Relaxed surfaces of Ta4N5 (I4/m)

Miller indices refer to the conventional cell with roughly a = 6.9 Å, c = 4.3 Å. A slab's termination, or an adsorbate's site, needn't be the most stable one. Unless it was free, the lattice is the bulk crystal's, which may come from another functional.

A (001) slab with N5Ta2 beyond the crystal's formula (N50Ta38), relaxed in r2SCAN:
88
Lattice="6.8619 0 0 0 13.7239 0 0 0 27.7015" pbc="T T F"
N 3.353 3.704 9.325
N 3.435 10.101 9.378
N 2.102 0.723 9.545
N 0.636 4.763 9.529
N 4.69 6.207 9.508
N 2.18 7.549 9.517
N 6.247 8.99 9.474
N 0.732 11.531 9.549
N 4.578 12.735 9.532
N 6.38 2.33 9.635
Ta 1.563 2.627 9.709
Ta 5.403 4.226 9.695
Ta 2.521 5.52 9.708
Ta 4.329 8.226 9.709
Ta 1.5 9.456 9.728
Ta 5.591 11.059 9.727
Ta 2.61 12.551 9.694
Ta 6.076 1.906 11.531
Ta 4.932 12.997 11.648
N 6.859 0.047 11.685
Ta 2.035 0.713 11.673
N 1.317 2.786 11.711
N 5.475 4.048 11.704
Ta 0.651 4.94 11.672
N 2.761 5.543 11.739
Ta 4.932 6.168 11.661
N 6.855 6.876 11.747
Ta 1.926 7.561 11.689
N 4.073 8.179 11.746
Ta 6.163 8.819 11.667
N 5.504 10.889 11.704
Ta 0.652 11.816 11.734
N 2.772 12.367 11.689
N 4.129 1.268 11.818
N 1.334 9.672 11.756
N 6.195 2.129 13.782
Ta 5.365 4.181 13.809
N 0.605 4.722 13.839
Ta 2.672 5.373 13.847
N 4.698 6.222 13.838
N 3.459 10.295 13.843
Ta 5.432 11.035 13.773
Ta 2.702 12.234 13.763
N 4.698 13.079 13.835
N 2.164 0.645 13.867
Ta 4.16 1.49 13.938
Ta 1.43 2.689 13.929
N 3.403 3.428 13.859
N 2.164 7.502 13.863
Ta 4.19 8.351 13.854
N 6.257 9.002 13.863
Ta 1.497 9.543 13.892
N 0.667 11.595 13.919
N 5.528 4.052 15.945
N 2.733 12.455 15.883
N 4.089 1.357 16.012
Ta 6.21 1.907 15.968
N 1.358 2.835 15.998
Ta 0.699 4.905 16.034
N 2.789 5.545 15.956
Ta 4.936 6.163 16.013
N 0.007 6.848 15.954
Ta 1.93 7.556 16.04
N 4.101 8.181 15.963
Ta 6.211 8.784 16.03
N 1.387 9.676 15.998
N 5.545 10.938 15.991
Ta 4.827 13.011 16.029
N 0.003 13.677 16.016
Ta 1.93 0.727 16.054
Ta 0.786 11.818 16.17
Ta 4.252 1.173 18.007
Ta 1.27 2.665 17.975
Ta 5.362 4.268 17.973
Ta 2.533 5.498 17.993
Ta 4.341 8.204 17.994
Ta 1.459 9.497 18.006
Ta 5.299 11.097 17.993
N 0.482 11.393 18.066
N 2.284 0.989 18.17
N 6.13 2.193 18.152
N 0.615 4.734 18.227
N 4.682 6.174 18.184
N 2.172 7.517 18.194
N 6.226 8.961 18.172
N 4.76 13.001 18.156
N 3.427 3.623 18.324
N 3.509 10.02 18.377

A (001) slab with N5Ta2 beyond the crystal's formula (N25Ta18), relaxed in r2SCAN:
43
Lattice="6.8619 0 0 0 6.8619 0 0 0 23.4343" pbc="T T F"
N 6.79 0.19 7.138
Ta 1.792 0.553 7.537
N 4.224 1.306 7.501
N 1.297 2.506 7.535
N 5.546 4.182 7.458
N 2.954 5.752 7.536
Ta 6.049 2.252 7.564
Ta 4.985 6.119 7.621
N 2.053 0.657 9.546
N 6.21 2.13 9.533
Ta 1.496 2.814 9.461
Ta 2.704 5.358 9.511
Ta 4.099 1.556 9.574
N 3.454 3.474 9.588
Ta 5.476 4.191 9.592
N 4.824 6.26 9.589
N 0.711 4.728 9.681
Ta 6.106 1.958 11.625
N 0 0 11.717
Ta 1.938 0.734 11.745
N 1.283 2.774 11.675
N 2.802 5.585 11.664
Ta 4.924 6.127 11.69
N 4.06 1.277 11.77
N 5.579 4.088 11.759
Ta 0.756 4.904 11.809
N 2.038 0.602 13.845
N 6.151 2.134 13.753
Ta 1.386 2.671 13.843
N 3.408 3.388 13.846
Ta 4.158 1.504 13.923
N 0.652 4.732 13.902
Ta 2.763 5.306 13.86
N 4.809 6.205 13.888
Ta 5.366 4.048 13.974
Ta 1.876 0.743 15.813
N 3.908 1.11 15.899
N 5.565 4.356 15.899
Ta 0.813 4.61 15.87
N 2.638 5.555 15.933
Ta 5.07 6.309 15.897
N 1.315 2.68 15.976
N 0.072 6.672 16.296
